Relaxed surfaces of AlV5Mo4 (C2/m)

Miller indices refer to the conventional cell with roughly a = 9.2 Å, b = 4.3 Å, c = 7.5 Å, beta = 105.8°. A slab's termination, or an adsorbate's site, needn't be the most stable one. Unless it was free, the lattice is the bulk crystal's, which may come from another functional.

A (110) slab (3 Al, 12 Mo and 15 V atoms), relaxed in r2SCAN+rVV10 with the first 12 atoms held:
30
Lattice="5.0364 0 0 -1.9759 7.328 0 0 0 25.7579" pbc="T T F"
Mo 1.803 1.768 10.764
Al 1.231 6.835 11.142
Mo 2.635 4.574 11.519
V 4.082 2.306 11.916
V 0.547 0.082 12.344
Mo -0.177 5.127 12.646
V 1.305 2.924 13.068
Mo 2.786 0.721 13.489
V 2.062 5.766 13.791
V 3.564 3.542 14.219
Mo -0.026 1.274 14.616
Al -0.598 6.342 14.993
Al 0.034 0.036 7.385
Mo -0.639 4.952 7.818
V 0.725 2.792 8.166
V 2.39 0.499 8.57
Mo 1.635 5.587 8.748
V 3.146 3.431 9.268
Mo 4.588 1.243 9.615
V -1.09 6.209 9.903
V 0.366 4.026 10.377
Mo 0.825 4.108 15.4
V 2.245 1.811 15.766
V 1.743 6.949 16.192
Mo 3.095 4.626 16.588
V -0.548 2.425 16.865
Mo 0.982 0.199 17.382
V 0.312 5.344 17.478
V 1.893 2.872 17.968
Mo 3.225 0.909 18.269

A (113) slab (6 Al, 24 Mo and 30 V atoms), relaxed in r2SCAN+rVV10:
60
Lattice="5.0364 0 0 -1.5248 14.5292 0 0 0 27.2869" pbc="T T F"
Mo 1.806 12.36 7.508
V 2.938 14.348 7.861
V 2.828 9.513 8.284
Mo -1.003 11.665 8.48
Al 3.709 6.67 8.863
V 0.374 13.871 8.905
Mo 3.043 1.501 9.146
Mo 0.011 8.922 9.24
V 1.336 11.161 9.6
V 4.359 3.924 9.695
V 0.998 6.06 10.006
V 2.608 13.409 10.031
Mo 0.357 1.186 10.188
Mo 2.271 8.382 10.361
Al 1.801 3.381 10.676
V 3.581 10.614 10.798
Mo 3.195 5.586 11.177
Mo -0.132 12.839 11.153
V 2.631 0.612 11.424
V -0.468 7.827 11.47
V 4.168 2.782 11.845
V 0.816 10.055 11.967
Mo 0.421 5.048 12.279
Mo 2.114 12.288 12.277
Al 5.012 0.032 12.629
V 1.752 7.255 12.675
Mo 1.383 2.245 13.088
Mo 3.107 9.472 13.072
V 2.687 4.446 13.438
V -0.681 11.771 13.446
V 4.032 6.721 13.849
V 0.839 13.925 13.841
Mo 3.611 1.695 14.215
Mo 0.299 8.922 14.199
V -0.07 3.912 14.612
Al 1.707 11.134 14.658
Mo 1.262 6.119 15.008
Mo 3.08 13.408 15.01
V 0.867 1.112 15.32
V 2.551 8.385 15.442
V 2.15 3.34 15.817
V -0.948 10.555 15.863
Mo 3.524 5.581 16.11
Mo 0.29 12.858 16.134
V 3.138 0.553 16.489
Al -0.119 7.786 16.611
Mo 4.448 2.785 16.926
Mo 1.326 9.981 17.099
V 0.684 5.107 17.281
V 2.586 12.287 17.256
V 2.36 7.243 17.592
V 0.346 0.006 17.687
Mo 1.672 2.245 18.047
Mo 3.675 9.666 18.141
Al 3.01 4.497 18.424
V -0.217 11.825 18.382
Mo 1.16 14.031 18.807
V 3.891 1.654 19.003
V 2.256 11.348 19.426
Mo 3.388 13.336 19.779

A (111) slab (4 Al, 16 Mo and 20 V atoms), relaxed in r2SCAN+rVV10:
40
Lattice="5.0364 0 0 -0.1467 8.7182 0 0 0 26.9581" pbc="T T F"
V 2.602 4.395 7.626
V 2.628 0.04 7.68
Mo 1.125 6.422 8.049
Mo 1.233 2.317 8.076
Al 0.06 0.013 8.653
V -0.042 4.364 8.746
Mo 3.428 6.576 9.143
Mo 3.525 2.18 9.18
V 2.174 4.413 9.942
V 2.17 8.715 9.972
V 0.844 2.2 10.512
V 0.67 6.578 10.491
Mo 4.45 4.369 11.211
Mo 4.591 0.064 11.282
Al 3.047 6.573 11.839
V 3.136 2.222 11.867
Mo 1.78 0.06 12.536
Mo 1.656 4.38 12.47
V 0.357 2.265 13.185
V 0.388 6.561 13.21
V 3.904 4.443 13.748
V 4.082 0.02 13.773
Mo 2.659 2.226 14.422
Mo 2.636 6.624 14.488
V 1.302 0.063 15.091
Al 1.245 4.431 15.119
Mo 4.884 2.222 15.676
Mo 4.878 6.635 15.747
V 3.594 0.086 16.446
V 3.622 4.426 16.467
V 2.122 2.289 16.986
V 2.118 6.591 17.016
Mo 0.914 0.106 17.778
Mo 0.864 4.427 17.815
V 4.334 6.639 18.212
Al 4.379 2.273 18.305
Mo 3.167 4.582 18.909
Mo 3.059 8.686 18.882
V 1.811 2.246 19.278
V 1.69 6.609 19.332

A (51-3) slab (7 Al, 28 Mo and 35 V atoms), relaxed in r2SCAN+rVV10 with the first 26 atoms held:
70
Lattice="7.9414 0 0 1.5392 11.5562 0 0 0 25.1412" pbc="T T F"
V 6.962 0.708 10.67
V 3.767 6.435 10.794
Mo 4.059 1.434 11.049
Mo 8.716 7.257 11.001
Mo 0.983 2.274 11.276
Mo 5.806 8.007 11.324
V 2.814 8.829 11.531
V 6.021 2.999 11.655
Al 3.101 3.77 11.937
V 7.841 9.548 11.937
V 8.122 4.54 12.219
V 4.927 10.266 12.343
Mo 1.935 11.088 12.55
Mo 5.219 5.265 12.598
Mo 2.143 6.105 12.825
Mo 5.427 0.282 12.873
V 2.435 1.104 13.08
V 7.182 6.831 13.204
V 7.462 1.823 13.486
Al 4.261 7.601 13.486
V 1.341 8.371 13.768
V 4.548 2.541 13.891
Mo 1.556 3.363 14.099
Mo 6.379 9.097 14.147
Mo 6.587 4.114 14.422
Mo 3.303 9.937 14.374
Al 1.099 3.764 7.363
V 5.891 9.71 7.583
V 6.212 4.693 7.809
V 2.999 10.556 7.864
Mo 7.883 11.184 8.023
Mo 3.271 5.187 8.076
Mo 3.449 0.374 8.197
Mo 8.063 6.112 8.16
V 0.461 1.15 8.519
V 5.239 6.869 8.61
Al 2.352 7.629 8.778
V 5.5 1.814 8.902
V 7.323 8.439 9.15
V 2.555 2.546 9.251
Mo 4.444 9.208 9.45
Mo 7.52 3.424 9.463
Mo 1.388 9.993 9.695
Mo 4.65 4.174 9.79
V 1.665 5.034 9.921
V 6.425 10.744 10.123
V 6.687 5.737 10.42
Al 3.496 11.501 10.408
V 3.606 4.921 14.679
V 8.35 10.682 14.719
V 8.638 5.637 15.017
Al 5.408 11.443 14.993
V 0.988 0.639 15.327
V 5.711 6.341 15.445
Mo 6.007 1.376 15.691
Mo 2.725 7.211 15.657
Mo 2.946 2.168 15.999
Mo 7.77 7.96 16.006
V 4.824 8.864 16.167
V 8.043 3.007 16.268
V 1.825 9.599 16.519
Al 5.038 3.72 16.661
V 2.243 4.545 16.812
V 6.893 10.289 16.893
Mo 7.351 5.259 17.086
Mo 3.942 10.925 17.151
Mo 7.552 0.215 17.302
Mo 4.249 6.24 17.286
V 4.46 0.8 17.516
V 1.35 6.739 17.575
